Relaxed point defects in Y2C3N6 (R-3c)

Each is one defect in a periodic cell, named by the atoms that it adds and removes. Nearby atoms may have rearranged, and its site needn't be the most stable one. Unless it was free, the lattice is the bulk crystal's, which may come from another functional.

One N vacancy (C18N35Y12, charge -3), loosely relaxed in r2SCAN:
65
Lattice="-3.226 -1.8625 -9.9119 -9.6779 -5.5876 0 -9.6779 5.5876 0" pbc="T T T"
Y -9.651 1.81 -9.799
Y -16.126 1.857 -9.823
N -14.825 -4.139 -8.679
N -5.79 -1.778 -8.688
N -11.599 -5.249 -8.645
N -12.191 -1.882 -8.594
N -14.775 0.397 -8.61
N -8.232 0.373 -8.622
N -11.581 1.388 -8.594
N -8.34 -4.164 -8.494
N -18.788 -1.862 -8.546
C -11.618 -5.582 -7.47
C -15.204 -3.905 -7.541
C -5.455 -1.595 -7.523
C -14.826 -0.007 -7.452
C -8.322 -0.034 -7.455
C -11.868 -1.693 -7.429
C -18.478 -1.634 -7.377
C -11.946 1.62 -7.449
C -8.741 -3.914 -7.349
N -15.608 -3.7 -6.391
N -5.138 -1.386 -6.358
N -11.609 -5.928 -6.282
N -14.843 -0.402 -6.295
N -8.369 -0.44 -6.299
N -12.337 1.826 -6.303
N -9.143 -3.699 -6.217
N -11.571 -1.477 -6.249
N -18.184 -1.369 -6.22
Y -16.214 -1.82 -5.075
Y -12.899 3.719 -5.078
Y -6.487 0.023 -4.975
Y -12.838 -0.07 -4.855
Y -9.817 -5.42 -4.71
Y -9.783 -1.898 -4.639
N -14.355 -1.454 -3.666
N -4.522 -0.391 -3.704
N -13.598 1.927 -3.66
N -7.049 1.908 -3.684
N -7.641 -1.429 -3.648
N -17.459 -0.395 -3.591
N -11.07 4.068 -3.63
N -11.229 -0.534 -3.514
N -10.428 -3.774 -3.34
C -4.148 -0.206 -2.552
C -14.296 -1.875 -2.522
C -7.54 -1.766 -2.467
C -13.878 2.082 -2.48
C -7.391 2.08 -2.516
C -11.021 3.717 -2.454
C -17.077 -0.193 -2.443
C -10.77 -0.748 -2.297
C -10.328 -3.225 -2.175
N -14.295 -2.299 -1.369
N -3.754 -0.047 -1.401
N -10.327 0.068 -1.379
N -7.71 2.287 -1.354
N -7.457 -2.091 -1.295
N -16.674 -0.027 -1.295
N -14.152 2.264 -1.292
N -10.998 3.373 -1.28
Y -9.764 -1.901 -0.36
Y -12.788 -3.68 -0.261
Y -9.68 1.688 -0.12
Y -6.434 -3.697 -0.013

One N vacancy (C18N35Y12, charge +1), loosely relaxed in r2SCAN:
65
Lattice="-3.226 -1.8625 -9.9119 -9.6779 -5.5876 0 -9.6779 5.5876 0" pbc="T T T"
Y -9.683 1.864 -9.852
Y -12.82 -3.652 -9.789
Y -16.143 1.849 -9.793
N -14.805 -4.218 -8.717
N -11.542 -5.166 -8.583
N -18.783 -1.85 -8.574
N -12.291 -1.808 -8.593
N -5.872 -1.807 -8.619
N -14.76 0.408 -8.609
N -8.306 0.364 -8.636
N -11.598 1.405 -8.607
N -8.387 -4.188 -8.488
C -15.174 -3.986 -7.56
C -5.496 -1.627 -7.465
C -14.784 -0.008 -7.457
C -8.342 -0.032 -7.475
C -11.957 1.632 -7.456
C -11.557 -5.574 -7.426
C -18.44 -1.657 -7.416
C -11.935 -1.622 -7.433
C -8.756 -3.96 -7.343
N -15.558 -3.786 -6.416
N -11.533 -5.981 -6.271
N -18.108 -1.43 -6.255
N -11.602 -1.4 -6.278
N -5.142 -1.412 -6.313
N -14.77 -0.426 -6.305
N -8.338 -0.422 -6.314
N -12.333 1.825 -6.305
N -9.144 -3.763 -6.188
Y -16.127 -1.875 -5.097
Y -12.899 3.719 -5.057
Y -9.673 -1.799 -5.043
Y -12.928 0.027 -4.87
Y -6.445 -0.004 -4.907
Y -19.344 -0.044 -4.835
N -14.262 -1.465 -3.663
N -4.526 -0.44 -3.654
N -7.012 1.894 -3.675
N -7.803 -1.468 -3.637
N -17.398 -0.433 -3.647
N -10.978 -0.422 -3.643
N -13.485 1.911 -3.614
N -11.041 4.153 -3.622
N -10.378 -3.667 -3.221
C -14.231 -1.872 -2.509
C -7.77 -1.858 -2.474
C -17.048 -0.212 -2.492
C -10.632 -0.223 -2.484
C -4.16 -0.226 -2.506
C -13.856 2.104 -2.462
C -7.387 2.091 -2.523
C -11.027 3.737 -2.468
C -10.768 -3.472 -2.128
N -14.229 -2.279 -1.351
N -3.77 -0.044 -1.356
N -7.745 2.32 -1.373
N -7.783 -2.257 -1.314
N -10.27 -0.066 -1.323
N -16.687 -0.023 -1.336
N -14.208 2.33 -1.309
N -11.05 3.324 -1.316
Y -16.102 1.848 -0.07
Y -3.271 1.832 -0.12
Y -9.674 1.886 -0.126

One N vacancy (C18N35Y12, charge -1, atomic moments summing to 1.2 μB), loosely relaxed in r2SCAN:
65
Lattice="-3.226 -1.8625 -9.9119 -9.6779 -5.5876 0 -9.6779 5.5876 0" pbc="T T T"
Y -6.454 -3.717 -9.81
Y -9.555 1.787 -9.786
N -14.798 -4.154 -8.691
N -5.708 -1.802 -8.719
N -8.203 0.279 -8.668
N -11.531 -5.138 -8.551
N -12.31 -1.877 -8.608
N -14.742 0.408 -8.605
N -11.53 1.37 -8.57
N -8.347 -4.19 -8.475
N -18.785 -1.871 -8.501
C -15.213 -3.927 -7.56
C -5.414 -1.597 -7.551
C -8.304 -0.115 -7.512
C -11.568 -5.508 -7.38
C -11.972 -1.682 -7.442
C -14.808 0.007 -7.449
C -11.924 1.621 -7.438
C -8.726 -3.965 -7.328
C -18.487 -1.628 -7.333
N -15.639 -3.723 -6.422
N -5.131 -1.367 -6.374
N -11.654 -1.453 -6.278
N -8.368 -0.506 -6.341
N -14.837 -0.391 -6.291
N -12.339 1.838 -6.304
N -11.572 -5.885 -6.211
N -9.12 -3.769 -6.182
N -18.201 -1.353 -6.173
Y -16.205 -1.847 -5.072
Y -3.246 -1.84 -5.075
Y -6.504 0.004 -4.985
Y -9.73 -1.873 -4.942
Y -12.941 0.009 -4.892
Y -9.771 -5.448 -4.636
N -14.297 -1.451 -3.691
N -4.593 -0.457 -3.692
N -7.048 1.893 -3.675
N -7.785 -1.429 -3.633
N -17.441 -0.43 -3.559
N -11.01 -0.34 -3.649
N -13.524 1.913 -3.632
N -11.097 4.13 -3.602
N -10.374 -3.52 -3.288
C -14.229 -1.856 -2.534
C -7.727 -1.873 -2.491
C -4.234 -0.275 -2.531
C -10.615 -0.165 -2.504
C -13.865 2.077 -2.465
C -7.373 2.081 -2.506
C -11.046 3.699 -2.456
C -17.05 -0.23 -2.413
C -10.902 -3.498 -2.134
N -14.207 -2.254 -1.377
N -3.853 -0.122 -1.378
N -10.184 -0.003 -1.367
N -7.709 -2.305 -1.343
N -16.643 -0.066 -1.268
N -14.187 2.269 -1.296
N -7.686 2.303 -1.34
N -11.029 3.272 -1.309
Y -12.626 -3.733 -0.42
Y -9.621 1.85 -0.083
Y -9.647 -1.899 -0.036
Y -16.106 1.834 -0.017

One N vacancy (C18N35Y12, charge -2, atomic moments summing to 0.6 μB), loosely relaxed in r2SCAN:
65
Lattice="-3.226 -1.8625 -9.9119 -9.6779 -5.5876 0 -9.6779 5.5876 0" pbc="T T T"
Y -16.135 1.839 -9.815
Y -9.659 1.828 -9.805
N -14.848 -4.146 -8.718
N -5.825 -1.806 -8.661
N -11.6 -5.203 -8.623
N -12.248 -1.897 -8.602
N -8.259 0.345 -8.627
N -14.77 0.396 -8.6
N -11.565 1.389 -8.581
N -8.363 -4.169 -8.488
N -18.79 -1.858 -8.539
C -15.211 -3.909 -7.572
C -11.612 -5.557 -7.453
C -5.47 -1.615 -7.504
C -8.34 -0.046 -7.456
C -11.899 -1.696 -7.446
C -18.476 -1.631 -7.373
C -14.814 -0.011 -7.443
C -11.933 1.616 -7.436
C -8.754 -3.928 -7.342
N -15.599 -3.707 -6.419
N -11.594 -5.926 -6.271
N -11.575 -1.463 -6.277
N -5.133 -1.395 -6.347
N -14.824 -0.412 -6.288
N -8.376 -0.431 -6.295
N -12.324 1.817 -6.29
N -9.149 -3.72 -6.203
N -18.174 -1.371 -6.215
Y -16.193 -1.831 -5.081
Y -12.895 3.708 -5.074
Y -6.459 0.027 -4.967
Y -9.753 -1.861 -4.763
Y -12.837 -0.052 -4.842
Y -9.789 -5.459 -4.728
N -14.332 -1.462 -3.656
N -7.655 -1.449 -3.673
N -4.52 -0.4 -3.694
N -7.044 1.901 -3.684
N -11.135 -0.498 -3.559
N -17.449 -0.406 -3.597
N -13.575 1.92 -3.645
N -11.071 4.095 -3.623
N -10.378 -3.73 -3.317
C -14.275 -1.878 -2.509
C -7.583 -1.8 -2.496
C -4.158 -0.215 -2.539
C -13.88 2.083 -2.471
C -7.389 2.082 -2.517
C -10.643 -0.676 -2.362
C -17.075 -0.2 -2.448
C -11.023 3.734 -2.449
C -10.402 -3.244 -2.154
N -14.265 -2.295 -1.354
N -3.775 -0.057 -1.383
N -10.306 0.089 -1.384
N -7.711 2.297 -1.356
N -7.546 -2.145 -1.325
N -16.68 -0.029 -1.297
N -14.178 2.274 -1.29
N -11.005 3.382 -1.278
Y -9.752 -1.861 -0.312
Y -12.857 -3.724 -0.203
Y -9.668 1.742 -0.105
Y -6.449 -3.699 -0.023

One Y vacancy (C18N36Y11, charge -3), loosely relaxed in r2SCAN:
65
Lattice="-3.226 -1.8625 -9.9119 -9.6779 -5.5876 0 -9.6779 5.5876 0" pbc="T T T"
Y -19.355 -3.719 -9.907
Y -12.911 -3.733 -9.853
Y -16.114 1.867 -9.849
N -11.597 -5.145 -8.678
N -11.544 1.43 -8.695
N -14.837 -4.127 -8.618
N -12.349 -1.858 -8.58
N -18.775 -1.837 -8.626
N -5.846 -1.847 -8.63
N -14.779 0.358 -8.587
N -8.324 0.458 -8.613
N -8.379 -4.18 -8.547
C -11.512 -5.424 -7.463
C -15.209 -3.924 -7.47
C -18.404 -1.627 -7.477
C -11.821 1.477 -7.477
C -8.633 -3.914 -7.38
C -11.987 -1.768 -7.409
C -5.644 -1.665 -7.413
C -14.784 -0.046 -7.436
C -8.426 0.081 -7.448
N -11.399 -5.69 -6.298
N -15.608 -3.742 -6.329
N -18.04 -1.382 -6.335
N -14.761 -0.465 -6.285
N -8.492 -0.289 -6.286
N -12.103 1.494 -6.309
N -8.897 -3.679 -6.208
N -11.648 -1.652 -6.243
N -5.467 -1.468 -6.239
Y -16.135 -1.859 -5.071
Y -9.676 -1.852 -5.047
Y -9.661 -5.568 -4.875
Y -12.906 -0.028 -4.862
Y -6.473 0.004 -4.902
N -7.332 1.976 -3.783
N -14.196 -1.737 -3.742
N -17.233 -0.269 -3.74
N -10.221 -3.658 -3.628
N -7.835 -1.41 -3.643
N -10.967 -0.483 -3.622
N -4.857 0.026 -3.421
N -13.692 1.404 -3.39
N -10.537 4.239 -3.388
C -14.209 -2.044 -2.559
C -16.95 -0.117 -2.561
C -7.553 2.137 -2.593
C -10.613 -3.488 -2.483
C -7.798 -1.831 -2.497
C -10.61 -0.231 -2.48
C -4.304 -0.016 -2.359
C -13.971 1.899 -2.334
C -10.792 3.738 -2.33
N -14.247 -2.347 -1.369
N -16.655 0.012 -1.375
N -7.766 2.32 -1.396
N -10.982 -3.275 -1.334
N -7.808 -2.253 -1.347
N -10.229 -0.022 -1.336
N -3.733 -0.042 -1.256
N -14.265 2.404 -1.238
N -11.052 3.218 -1.231
Y -6.466 -3.683 -0.063
Y -3.215 1.816 -0.066
Y -9.654 1.881 -0.065

One Y vacancy (C18N36Y11, charge -2, atomic moments summing to 0.7 μB), loosely relaxed in r2SCAN:
65
Lattice="-3.226 -1.8625 -9.9119 -9.6779 -5.5876 0 -9.6779 5.5876 0" pbc="T T T"
Y -19.344 -3.709 -9.905
Y -12.919 -3.73 -9.845
Y -16.119 1.825 -9.837
N -11.622 -5.184 -8.684
N -11.551 1.444 -8.687
N -14.84 -4.15 -8.614
N -8.389 -4.178 -8.56
N -12.337 -1.855 -8.58
N -18.77 -1.832 -8.631
N -5.851 -1.85 -8.617
N -14.771 0.37 -8.592
N -8.327 0.435 -8.617
C -11.538 -5.454 -7.468
C -15.209 -3.94 -7.465
C -18.401 -1.621 -7.481
C -11.819 1.502 -7.47
C -8.65 -3.917 -7.391
C -11.972 -1.752 -7.411
C -5.644 -1.683 -7.404
C -14.774 -0.041 -7.442
C -8.406 0.06 -7.45
N -11.423 -5.708 -6.299
N -15.602 -3.755 -6.323
N -18.039 -1.374 -6.339
N -14.745 -0.464 -6.295
N -8.448 -0.314 -6.288
N -12.088 1.521 -6.298
N -8.919 -3.686 -6.222
N -11.631 -1.623 -6.247
N -5.486 -1.504 -6.222
Y -16.134 -1.848 -5.081
Y -9.67 -1.85 -5.047
Y -9.667 -5.568 -4.892
Y -12.897 -0.038 -4.867
Y -6.489 0.04 -4.87
N -7.3 1.983 -3.758
N -14.201 -1.715 -3.738
N -17.257 -0.282 -3.735
N -10.213 -3.663 -3.629
N -7.833 -1.397 -3.628
N -10.969 -0.487 -3.619
N -4.813 0.003 -3.419
N -13.709 1.43 -3.417
N -10.569 4.22 -3.409
C -14.213 -2.03 -2.56
C -16.961 -0.123 -2.561
C -7.542 2.146 -2.571
C -10.609 -3.484 -2.488
C -7.799 -1.818 -2.481
C -10.617 -0.23 -2.476
C -4.257 -0.033 -2.358
C -13.984 1.923 -2.358
C -10.811 3.732 -2.342
N -14.253 -2.344 -1.371
N -16.652 0.012 -1.379
N -7.773 2.333 -1.38
N -10.983 -3.264 -1.341
N -7.811 -2.241 -1.332
N -3.687 -0.053 -1.255
N -10.243 -0.017 -1.33
N -14.274 2.42 -1.258
N -11.058 3.227 -1.233
Y -12.895 -3.729 -0.09
Y -6.486 -3.693 -0.065
Y -9.652 1.864 -0.054

One C vacancy (C17N36Y12, charge -4), loosely relaxed in r2SCAN:
65
Lattice="-3.226 -1.8625 -9.9119 -9.6779 -5.5876 0 -9.6779 5.5876 0" pbc="T T T"
Y -12.899 -3.681 -9.868
Y -9.688 1.889 -9.823
N -11.577 -5.159 -8.727
N -8.405 -4.206 -8.591
N -14.81 -4.139 -8.58
N -18.775 -1.809 -8.606
N -14.988 0.055 -8.594
N -8.287 0.489 -8.556
N -12.312 -1.914 -8.544
N -5.966 -1.781 -8.548
N -11.467 1.35 -8.528
C -11.67 -5.466 -7.529
C -18.372 -1.634 -7.457
C -15.161 -3.938 -7.426
C -8.738 -3.923 -7.448
C -11.949 -1.693 -7.407
C -5.588 -1.61 -7.394
C -14.89 -0.239 -7.427
C -8.348 0.068 -7.406
C -11.918 1.576 -7.413
N -11.734 -5.772 -6.36
N -15.538 -3.767 -6.273
N -9.075 -3.67 -6.297
N -17.992 -1.439 -6.318
N -11.597 -1.422 -6.256
N -8.37 -0.346 -6.256
N -12.388 1.77 -6.302
N -5.224 -1.414 -6.244
N -14.762 -0.539 -6.228
Y -9.692 -1.904 -5.058
Y -16.145 -1.874 -5.002
Y -12.918 -0.007 -4.9
Y -6.418 -0.031 -4.874
Y -12.731 3.717 -4.933
Y -19.482 -0.175 -4.792
N -10.927 3.936 -4.035
N -7.814 -1.442 -3.667
N -10.999 -0.471 -3.651
N -13.641 1.784 -3.677
N -10.288 -3.673 -3.618
N -14.231 -1.51 -3.612
N -17.329 -0.386 -3.647
N -4.565 -0.438 -3.603
N -6.986 1.864 -3.637
C -10.659 -3.479 -2.473
C -7.783 -1.843 -2.51
C -17.001 -0.191 -2.489
C -10.637 -0.214 -2.506
C -13.923 2.044 -2.517
C -7.306 2.043 -2.461
C -14.201 -1.865 -2.441
C -4.253 -0.167 -2.45
N -7.792 -2.242 -1.356
N -10.252 -0.004 -1.366
N -14.213 2.329 -1.361
N -11.009 -3.239 -1.318
N -14.203 -2.218 -1.268
N -16.642 -0.014 -1.326
N -3.951 0.078 -1.292
N -7.6 2.239 -1.297
N -10.824 3.632 -0.787
Y -9.761 2.06 -0.156
Y -6.413 -3.676 -0.076
Y -3.209 1.83 -0.057
Y -12.7 3.731 -0.022

One C vacancy (C17N36Y12, charge -3, atomic moments summing to 0.8 μB), loosely relaxed in r2SCAN:
65
Lattice="-3.226 -1.8625 -9.9119 -9.6779 -5.5876 0 -9.6779 5.5876 0" pbc="T T T"
Y -12.894 -3.682 -9.839
Y -9.697 1.882 -9.804
N -11.563 -5.15 -8.642
N -8.35 -4.222 -8.576
N -14.829 -4.113 -8.59
N -18.788 -1.823 -8.564
N -12.333 -1.84 -8.591
N -5.814 -1.788 -8.616
N -8.312 0.451 -8.567
N -11.611 1.462 -8.599
N -14.814 0.371 -8.548
C -11.593 -5.568 -7.479
C -11.955 -1.652 -7.45
C -8.712 -3.973 -7.43
C -15.179 -3.922 -7.433
C -18.415 -1.668 -7.402
C -5.477 -1.605 -7.447
C -14.811 -0.047 -7.41
C -8.347 0.02 -7.419
C -11.95 1.644 -7.434
N -11.588 -5.983 -6.339
N -15.554 -3.762 -6.278
N -9.085 -3.753 -6.282
N -11.59 -1.422 -6.294
N -5.159 -1.393 -6.284
N -14.776 -0.475 -6.25
N -8.344 -0.406 -6.273
N -12.301 1.797 -6.271
N -18.061 -1.49 -6.249
Y -9.683 -1.922 -5.078
Y -16.13 -1.862 -5.017
Y -12.901 -0.016 -4.904
Y -6.431 -0.04 -4.89
Y -12.755 3.713 -4.855
Y -19.463 -0.151 -4.707
N -7.806 -1.47 -3.654
N -10.977 -0.473 -3.668
N -13.613 1.778 -3.657
N -11.067 4.173 -3.707
N -10.258 -3.66 -3.605
N -14.222 -1.501 -3.623
N -17.337 -0.418 -3.615
N -4.596 -0.446 -3.591
N -7 1.868 -3.646
C -10.636 -3.482 -2.459
C -14.21 -1.855 -2.451
C -7.78 -1.869 -2.496
C -17.022 -0.205 -2.455
C -10.613 -0.239 -2.52
C -13.934 2.03 -2.504
C -7.331 2.065 -2.479
C -4.273 -0.165 -2.444
N -10.223 -0.054 -1.377
N -14.268 2.309 -1.36
N -10.989 -3.257 -1.304
N -7.794 -2.267 -1.339
N -14.23 -2.21 -1.278
N -16.683 -0.013 -1.29
N -3.963 0.088 -1.289
N -7.639 2.284 -1.319
N -11.073 3.296 -1.248
Y -9.785 2.025 -0.262
Y -12.892 -3.719 -0.064
Y -12.764 3.737 -0.089
Y -6.418 -3.688 -0.038

One interstitial N atom (C18N37Y12, charge +1), loosely relaxed in r2SCAN:
67
Lattice="-3.226 -1.8625 -9.9119 -9.6779 -5.5876 0 -9.6779 5.5876 0" pbc="T T T"
Y -19.365 -3.68 -9.885
N -13.191 -6.841 -9.839
Y -6.516 -3.709 -9.827
Y -12.832 -3.581 -9.773
N -14.824 -4.181 -8.748
N -8.334 0.434 -8.66
N -11.64 1.489 -8.658
N -18.848 -1.804 -8.578
N -6.048 -1.787 -8.596
N -12.307 -1.725 -8.624
N -14.77 0.475 -8.637
N -11.453 -4.944 -8.516
N -8.392 -4.166 -8.492
C -15.207 -3.94 -7.596
C -5.618 -1.593 -7.464
C -11.964 -1.548 -7.458
C -8.378 0.04 -7.5
C -14.803 0.061 -7.484
C -11.997 1.705 -7.503
C -11.535 -5.403 -7.382
C -18.507 -1.603 -7.42
C -8.755 -3.917 -7.349
N -15.603 -3.729 -6.458
N -12.374 1.891 -6.351
N -18.172 -1.367 -6.261
N -5.205 -1.359 -6.335
N -11.644 -1.339 -6.299
N -14.798 -0.358 -6.333
N -8.38 -0.349 -6.337
N -11.578 -5.866 -6.249
N -9.144 -3.701 -6.199
Y -16.159 -1.815 -5.142
Y -3.262 -1.796 -5.108
Y -9.712 -1.736 -5.08
Y -12.959 0.092 -4.891
Y -6.485 0.056 -4.922
Y -9.696 -5.559 -4.825
N -14.281 -1.428 -3.706
N -7.853 -1.413 -3.651
N -4.553 -0.372 -3.689
N -17.39 -0.345 -3.676
N -10.994 -0.322 -3.674
N -13.541 1.986 -3.659
N -7.058 1.967 -3.719
N -11.076 4.178 -3.661
N -10.544 -3.544 -3.362
C -14.256 -1.847 -2.557
C -7.426 2.164 -2.566
C -7.844 -1.848 -2.504
C -10.649 -0.157 -2.51
C -4.178 -0.178 -2.541
C -16.962 -0.137 -2.545
C -13.914 2.177 -2.508
C -11.105 3.702 -2.532
C -11.084 -3.383 -2.327
N -14.265 -2.266 -1.402
N -7.88 -2.288 -1.358
N -16.539 0.036 -1.408
N -3.782 -0.015 -1.39
N -14.264 2.403 -1.354
N -7.778 2.392 -1.413
N -11.166 3.243 -1.4
N -10.285 -0.032 -1.345
N -9.645 -5.561 -0.82
Y -12.977 -3.716 -0.169
Y -9.704 1.935 -0.166
Y -6.447 -3.668 -0.079

One interstitial N atom (C18N37Y12, charge +3), loosely relaxed in r2SCAN:
67
Lattice="-3.226 -1.8625 -9.9119 -9.6779 -5.5876 0 -9.6779 5.5876 0" pbc="T T T"
N -12.162 3.112 -9.872
Y -19.008 -3.835 -9.769
Y -12.827 -3.812 -9.809
Y -15.976 1.843 -9.823
N -11.629 2.465 -8.85
N -18.614 -1.81 -8.668
N -12.195 -1.822 -8.686
N -14.566 0.363 -8.659
N -11.429 -5.229 -8.609
N -8.253 -4.093 -8.589
N -5.718 -1.882 -8.56
N -8.192 0.298 -8.571
N -14.728 -4.236 -8.515
C -12.267 2.277 -7.72
C -11.577 -5.624 -7.462
C -8.683 -3.886 -7.456
C -18.338 -1.592 -7.485
C -11.895 -1.56 -7.525
C -14.713 -0.047 -7.511
C -15.145 -3.979 -7.394
C -5.494 -1.646 -7.377
C -8.283 -0.053 -7.394
N -12.564 1.969 -6.624
N -11.607 -1.259 -6.37
N -14.815 -0.431 -6.351
N -11.678 -6.033 -6.311
N -15.589 -3.756 -6.267
N -9.138 -3.727 -6.334
N -18.083 -1.344 -6.31
N -5.265 -1.388 -6.201
N -8.354 -0.388 -6.229
Y -16.137 -1.897 -5.118
Y -9.725 -1.855 -5.065
Y -9.844 -5.539 -4.995
Y -3.371 -1.749 -4.946
Y -12.993 -0.028 -4.908
Y -6.525 0.04 -4.786
N -10.319 -3.695 -3.694
N -11.097 -0.505 -3.66
N -13.45 1.906 -3.698
N -11.073 4.165 -3.694
N -14.356 -1.388 -3.637
N -7.887 -1.444 -3.6
N -4.594 -0.388 -3.559
N -7.078 2.012 -3.539
N -17.74 -0.397 -3.289
C -10.986 3.709 -2.561
C -10.594 -3.549 -2.508
C -7.79 -1.941 -2.487
C -14.205 -1.816 -2.497
C -10.711 -0.348 -2.516
C -13.772 2.06 -2.52
C -4.161 -0.212 -2.423
C -7.341 2.148 -2.352
C -17.842 -0.353 -2.117
N -7.738 -2.434 -1.361
N -10.289 -0.217 -1.37
N -10.925 3.26 -1.422
N -10.843 -3.379 -1.32
N -14.099 -2.231 -1.346
N -3.709 -0.075 -1.297
N -14.082 2.245 -1.349
N -7.609 2.315 -1.155
N -17.624 -0.442 -0.83
Y -9.701 1.649 -0.307
Y -12.741 -3.801 -0.074
Y -6.269 -3.575 -0.007

One interstitial N atom (C18N37Y12, charge -1), loosely relaxed in r2SCAN:
67
Lattice="-3.226 -1.8625 -9.9119 -9.6779 -5.5876 0 -9.6779 5.5876 0" pbc="T T T"
Y -9.62 1.819 -9.797
Y -16.138 1.851 -9.822
N -11.517 -5.13 -8.558
N -14.819 -4.187 -8.599
N -8.357 -4.212 -8.563
N -12.348 -1.873 -8.596
N -5.873 -1.862 -8.605
N -18.772 -1.849 -8.559
N -14.759 0.4 -8.591
N -8.242 0.352 -8.631
N -11.553 1.383 -8.56
C -15.193 -3.957 -7.46
C -5.505 -1.654 -7.46
C -8.311 -0.068 -7.481
C -11.557 -5.546 -7.409
C -8.721 -3.983 -7.413
C -11.989 -1.69 -7.439
C -18.415 -1.646 -7.402
C -14.793 -0.006 -7.435
C -11.932 1.62 -7.42
N -11.559 -5.967 -6.253
N -15.591 -3.755 -6.313
N -9.1 -3.789 -6.266
N -11.646 -1.466 -6.279
N -18.075 -1.409 -6.25
N -5.155 -1.414 -6.306
N -8.345 -0.484 -6.326
N -14.789 -0.411 -6.279
N -12.332 1.824 -6.28
Y -3.243 -1.851 -5.068
Y -16.139 -1.871 -5.045
Y -9.717 -1.922 -5.002
Y -12.895 -0.01 -4.869
Y -6.48 -0.021 -4.918
Y -9.696 -5.564 -4.788
N -7.803 -1.451 -3.651
N -4.557 -0.459 -3.663
N -10.931 -0.342 -3.678
N -14.251 -1.461 -3.648
N -17.412 -0.488 -3.595
N -13.501 1.895 -3.639
N -7.035 1.882 -3.637
N -11.06 4.105 -3.612
N -10.192 -3.717 -3.547
C -14.264 -1.892 -2.499
C -7.742 -1.853 -2.494
C -4.207 -0.26 -2.505
C -10.531 -0.115 -2.541
C -13.856 2.065 -2.477
C -7.387 2.084 -2.48
C -11.024 3.695 -2.458
C -17.057 -0.253 -2.446
C -10.582 -3.529 -2.343
N -11.289 -2.613 -1.595
N -14.319 -2.324 -1.357
N -3.835 -0.091 -1.351
N -10.111 0.072 -1.408
N -7.721 -2.25 -1.337
N -16.68 -0.057 -1.296
N -14.192 2.263 -1.315
N -7.72 2.322 -1.325
N -11.025 3.285 -1.304
N -10.518 -4.002 -1.058
Y -12.793 -3.748 -0.232
Y -16.142 1.851 -0.06
Y -9.631 1.861 -0.07
Y -9.704 -1.914 -0.05

One interstitial N atom (C18N37Y12, charge -3), loosely relaxed in r2SCAN:
67
Lattice="-3.226 -1.8625 -9.9119 -9.6779 -5.5876 0 -9.6779 5.5876 0" pbc="T T T"
Y -12.883 -3.78 -9.838
Y -19.248 -0.081 -9.815
Y -19.247 -3.601 -9.706
Y -16.365 1.562 -9.531
N -8.957 -3.341 -8.843
N -11.628 -5.246 -8.573
N -14.809 -4.263 -8.592
N -12.337 -1.865 -8.585
N -8.261 0.326 -8.575
N -18.728 -1.921 -8.527
N -5.897 -1.948 -8.508
N -14.496 0.519 -8.489
N -11.544 1.373 -8.544
N -17.33 -0.08 -8.428
C -17.942 -1.074 -7.774
C -9.111 -3.502 -7.646
C -11.633 -5.642 -7.416
C -15.153 -4.024 -7.437
C -11.957 -1.651 -7.44
C -5.509 -1.726 -7.37
C -14.634 0.033 -7.379
C -8.295 -0.049 -7.415
C -11.889 1.609 -7.394
N -9.299 -3.677 -6.425
N -17.887 -1.192 -6.388
N -11.604 -6.033 -6.257
N -15.507 -3.815 -6.285
N -11.6 -1.401 -6.293
N -14.701 -0.447 -6.253
N -5.139 -1.473 -6.224
N -8.296 -0.428 -6.245
N -12.263 1.801 -6.241
Y -9.66 -1.896 -5.054
Y -16.225 -1.827 -5.143
Y -19.241 -0.051 -5.063
Y -12.863 3.69 -4.978
Y -12.904 -0.037 -4.829
Y -6.426 -0.027 -4.824
N -13.477 1.85 -3.656
N -7.039 1.883 -3.652
N -10.21 -3.719 -3.647
N -14.25 -1.485 -3.606
N -7.781 -1.503 -3.636
N -17.435 -0.465 -3.615
N -10.962 -0.483 -3.608
N -4.511 -0.491 -3.589
N -10.977 4.115 -3.603
C -10.59 -3.557 -2.497
C -14.204 -1.913 -2.458
C -7.797 -1.94 -2.48
C -17.095 -0.235 -2.457
C -10.606 -0.247 -2.46
C -13.914 2.102 -2.529
C -7.383 2.099 -2.492
C -11.023 3.669 -2.455
C -4.162 -0.304 -2.42
N -14.321 2.38 -1.424
N -10.962 -3.357 -1.339
N -7.851 -2.368 -1.342
N -14.188 -2.341 -1.307
N -3.799 -0.152 -1.269
N -16.732 -0.027 -1.308
N -10.232 -0.045 -1.311
N -7.709 2.338 -1.338
N -11.105 3.22 -1.314
Y -3.211 1.727 -0.081
Y -9.618 1.89 -0.108
